Relaxed structures: Immm Nb3B4(001) on Fm-3m Rh(111)

3 cells of Nb3B4(001) on 5 of Rh(111), with [110] along [1-21]; the film is strained by +3.3% and −2.9% in the plane and +0.2% along its normal. The learned potential PET-MAD placed the film on the substrate, for up to three pairs of terminations. DFT then relaxed up to 6 Å on each side of the interface, with the rest of the substrate held and the rest of the film rigid, and the same atoms of each slab alone.

The interface (24 B, 18 Nb and 30 Rh atoms), relaxed in r2SCAN+rVV10:
72
Lattice="0 4.6473 0 -6.7078 -2.3237 0 0 0 38.4" pbc="T T F"
Rh -5.364 -1.55 6.55
Rh -6.706 0.774 6.55
Rh -4.022 0.774 6.55
Rh -1.339 0.774 6.55
Rh -2.681 3.098 6.55
Rh -6.707 -0.777 8.688
Rh -4.024 -0.777 8.688
Rh -5.366 1.547 8.688
Rh -2.682 1.547 8.688
Rh -1.341 3.87 8.688
Rh -6.702 -2.319 10.851
Rh -5.36 0.005 10.851
Rh -2.677 0.005 10.851
Rh -4.019 2.328 10.851
Rh -1.336 2.328 10.851
Rh -5.364 -1.539 13.038
Rh -6.698 0.784 13.036
Rh -4.02 0.781 13.047
Rh -1.332 0.781 13.045
Rh -2.677 3.101 13.05
Rh -6.703 -0.75 15.215
Rh -4.017 -0.76 15.218
Rh -2.676 1.546 15.204
Rh -5.355 1.573 15.216
Rh -1.336 3.891 15.22
Rh -6.648 -2.294 17.436
Rh -5.411 0.026 17.433
Rh -4.012 2.31 17.428
Rh -1.336 2.313 17.418
Rh -2.678 -0.04 17.479
Nb -4.876 -1.141 19.63
Nb -2.643 1.247 19.632
Nb -0.42 3.505 19.633
B -4.886 1.201 20.534
B -0.412 1.201 20.538
B -2.646 3.545 20.539
B -3.763 0.054 21.39
B -6.006 2.359 21.398
B -1.526 2.374 21.416
Nb -6.001 0.044 22.338
Nb -1.53 0.049 22.335
Nb -3.768 2.373 22.34
B -3.765 0.049 23.231
B -6.003 2.369 23.232
B -1.529 2.371 23.234
B -4.884 1.208 24.195
B -0.411 1.207 24.198
B -2.647 3.535 24.196
Nb -4.883 -1.115 24.943
Nb -2.647 1.209 24.943
Nb -0.411 3.532 24.943
Nb -4.885 1.209 26.767
Nb -0.413 1.209 26.767
Nb -2.649 3.532 26.767
B -4.885 -1.115 27.505
B -2.649 1.208 27.505
B -0.413 3.532 27.505
B -6.004 0.048 28.463
B -1.532 0.048 28.463
B -3.768 2.372 28.463
Nb -3.766 0.048 29.361
Nb -6.002 2.371 29.361
Nb -1.53 2.371 29.361
B -6.004 0.047 30.259
B -1.532 0.047 30.259
B -3.768 2.371 30.259
B -4.886 -1.117 31.214
B -2.65 1.207 31.214
B -0.414 3.53 31.214
Nb -4.885 1.209 31.914
Nb -0.413 1.209 31.914
Nb -2.649 3.532 31.914

The strained slab of Immm Nb3B4(001) alone (24 B and 18 Nb atoms), relaxed in r2SCAN+rVV10:
42
Lattice="0 4.6473 0 -6.7078 -2.3237 0 0 0 25.6" pbc="T T F"
Nb -4.88 -1.094 6.717
Nb -2.644 1.23 6.717
Nb -0.408 3.553 6.717
B -4.88 1.229 7.428
B -0.408 1.229 7.428
B -2.644 3.553 7.428
B -3.762 0.068 8.341
B -5.997 2.391 8.341
B -1.526 2.391 8.341
Nb -5.998 0.068 9.283
Nb -1.526 0.068 9.283
Nb -3.762 2.391 9.283
B -3.762 0.068 10.175
B -5.998 2.391 10.175
B -1.526 2.391 10.175
B -4.88 1.229 11.142
B -0.408 1.229 11.142
B -2.644 3.553 11.142
Nb -4.88 -1.094 11.888
Nb -2.644 1.229 11.888
Nb -0.408 3.553 11.888
Nb -4.881 1.229 13.712
Nb -0.409 1.229 13.712
Nb -2.645 3.553 13.712
B -4.881 -1.095 14.45
B -2.645 1.229 14.45
B -0.409 3.553 14.45
B -6 0.069 15.408
B -1.528 0.069 15.408
B -3.764 2.392 15.408
Nb -3.763 0.068 16.306
Nb -5.998 2.392 16.306
Nb -1.527 2.392 16.306
B -6 0.068 17.204
B -1.528 0.068 17.204
B -3.764 2.392 17.204
B -4.882 -1.096 18.158
B -2.646 1.227 18.158
B -0.41 3.551 18.158
Nb -4.881 1.23 18.859
Nb -0.409 1.229 18.859
Nb -2.645 3.553 18.859
